Relaxed structures from a DFT study of these cases:
- solid Zn(tmeda)(OAc)2; molecular crystal, 2 formula units per primitive cell
- gaseous Zn(tmeda)(OAc)2; 2 formula units per primitive cell

They can include metastable forms, forms that only their symmetry keeps from distorting, and reference structures, such as a clean host or a free molecule. Many lattices were held, and may come from another functional.

The crystal (ZnC10H22N2O4), relaxed in rev-vdW-DF2 with the lattice free:
{"group": "C2/c", "cell": {"a": 15.036, "b": 7.221, "c": 12.193, "beta": 96.53}, "sites": [["C", "8f", 0.0333, 0.2073, 0.2072], ["C", "8f", 0.1035, 0.392, 0.8873], ["C", "8f", 0.1303, 0.0014, 0.616], ["C", "8f", 0.139, 0.4994, 0.489], ["C", "8f", 0.1628, 0.0575, 0.3105], ["H", "8f", 0.0021, 0.2078, 0.3771], ["H", "8f", 0.0749, 0.3339, 0.2163], ["H", "8f", 0.077, 0.0085, 0.5466], ["H", "8f", 0.0841, 0.428, 0.5246], ["H", "8f", 0.1342, 0.0843, 0.388], ["H", "8f", 0.1652, 0.1354, 0.6251], ["H", "8f", 0.1693, 0.4047, 0.053], ["H", "8f", 0.1791, 0.1067, 0.0996], ["H", "8f", 0.1901, 0.3998, 0.4695], ["H", "8f", 0.2009, 0.0724, 0.8186], ["H", "8f", 0.2083, 0.1718, 0.2939], ["N", "8f", 0.0903, 0.038, 0.2185], ["O", "8f", 0.0342, 0.2871, 0.8971], ["O", "8f", 0.139, 0.4025, 0.7992], ["Zn", "4e", 0, 0.1761, 0.75]]}

A free molecule (10 C, 22 H, 2 N, 4 O and 1 Zn atoms), relaxed in rev-vdW-DF2:
39
pbc="F F F"
H 1.882 3.757 2.185
H 3.221 3.466 1.062
H 3.195 2.595 2.619
H 2.718 -1.813 -3.623
H 1.956 -3.25 -2.837
H 3.468 -2.581 -2.198
H -1.406 -1.682 -1.746
H -0.688 -0.594 -2.952
H -2.468 -0.578 -2.694
H -0.495 1.725 -2.572
H -1.119 2.464 -1.079
H -2.273 1.872 -2.339
H -1.14 1.345 2.178
H 0.181 0.527 3.038
H -1.521 0.051 3.372
H 0.82 -1.682 2.517
H -0.047 -2.619 1.277
H -0.839 -2.284 2.867
H -3.326 0.122 -0.561
H -2.335 1.243 0.402
H -2.819 -0.935 1.604
H -1.944 -1.809 0.325
O 2.177 0.667 1.262
O 1.743 -0.149 -1.928
O 0.778 2.171 0.417
O 1.122 -1.92 -0.74
C 1.8 1.88 1.132
C 1.748 -1.41 -1.735
C 2.569 2.988 1.809
C 2.509 -2.316 -2.672
C -1.482 -0.686 -2.2
C -1.305 1.688 -1.831
C -0.81 0.383 2.589
C -0.169 -1.883 2.081
C -2.318 0.277 -0.124
C -2.003 -0.848 0.858
N -1.294 0.364 -1.183
N -0.703 -0.628 1.522
Zn 0.618 0.082 -0.105

A free molecule (10 C, 22 H, 2 N, 4 O and 1 Zn atoms), relaxed in rev-vdW-DF2:
39
pbc="F F F"
H -2.563 -2.755 -2.882
H -3.915 -1.845 -2.184
H -3.327 -3.301 -1.339
H -2.857 1.893 3.429
H -2.588 3.343 2.426
H -1.333 2.782 3.598
H 0.328 3.063 0.225
H 2.034 3.073 -0.348
H 1.541 2.083 1.075
H -0.5 2.445 -1.895
H 0.112 1 -2.734
H 1.159 2.468 -2.592
H 1.03 -2.101 -1.547
H 0.185 -3.066 -0.319
H 1.982 -3.101 -0.39
H 0.173 -2.442 1.955
H 1.063 -1.009 2.518
H 1.971 -2.49 2.017
H 2.986 1.033 -1.194
H 1.877 -0.165 -1.903
H 3.201 -1.076 0.057
H 2.433 0.134 1.111
O -2.027 -1.625 0.112
O -1.912 1.653 0.612
O -1.322 -0.727 -1.793
O -0.588 0.741 2.144
C -2.069 -1.554 -1.161
C -1.5 1.579 1.817
C -3.019 -2.435 -1.936
C -2.1 2.471 2.877
C 1.228 2.449 0.089
C 0.396 1.84 -2.088
C 1.083 -2.465 -0.514
C 1.088 -1.85 1.815
C 2.068 0.44 -1.003
C 2.284 -0.471 0.203
N 0.903 1.323 -0.804
N 1.111 -1.337 0.434
Zn -0.619 0.004 0.114
